Na2SiSe3 (Cmc21)

This crystal was modelled from Ag2SiSe3 (Cmc21; itself a constructed crystal) by replacing Ag by Na.

How was it computed?
We optimised the atoms and lattice with plane-wave r2SCAN in VASP, keeping the symmetry. For comparison we relaxed it with the hybrid HSE06 (VASP), PBEsol (VASP) and the machine-learned potential SevenNet-0.

Computing times, on virtual CPUs of a shared Intel Xeon server
Method | k-points | One run
r2SCAN (VASP) | 4×4×4 | not given
r2SCAN (GPAW) | 4×4×4 | 2.8 min on 8 CPUs
PBEsol (VASP) | 4×4×4 | not given
SCAN (VASP) | 4×4×4 | not given
HSE06 (VASP) | 3×3×3 | not given
B1WC (VASP) | 2×2×2 | not given
SevenNet-0 | n/a | under 1 s on 1 CPU
One run is the wall time to compute the 12-atom cell from scratch, at fixed geometry with those k-points, plus any analysis of its bands, orbitals and charges, which differs between methods. Semilocal runs correct the energies, forces and stresses of HSE06 (VASP) for a coarse k-mesh, and a single run's time leaves them out.

The cell's proportions changed by 25% as it relaxed. The HSE06 k-mesh is coarse, which can put its gap about 0.05 eV off.

Where are the atoms?
{"space_group": "Cmc21 (No. 36)", "abc_angstrom": [13.527, 8.076, 6.075], "angles": [90, 90, 90], "sites": [["Si", "4a", 0, 0.3415, 0.0089], ["Se", "4a", 0, 0.6148, 0.1279], ["Se", "8b", 0.1399, 0.2065, 0.0821], ["Na", "8b", 0.3371, 0.3487, 0.0682]]}

Na has 5 Se at 2.91 to 3.17 Å; Si has 4 Se at 2.23 to 2.34 Å.

What does the calculation predict?
Band gap (eV): r2SCAN gives 2.72, HSE06 gives 3.18, PBEsol gives 2.08
Formation energy (eV/atom): r2SCAN gives −0.983, HSE06 gives −0.941, PBEsol gives −0.800, SevenNet-0 gives −0.852
Volume per atom (Å³): r2SCAN gives 27.65, HSE06 gives 27.94, PBEsol gives 27.53, SevenNet-0 gives 28.77
Mean static permittivity: PBEsol gives 7.5
Bulk modulus (GPa): PBEsol gives 25, SevenNet-0 gives 21
Harmonic-mean electron mass (m_e): HSE06 gives 0.300, PBEsol gives 0.283

In r2SCAN the gap is indirect; the valence edge is mainly Se p; the conduction edge is mainly Se p and Si s. EV93 in the program VASP disagrees on the harmonic-mean electron mass, giving 0.959 m_e.

What is known of its stability?
At 0 K, PBEsol finds no imaginary vibration at the zone centre.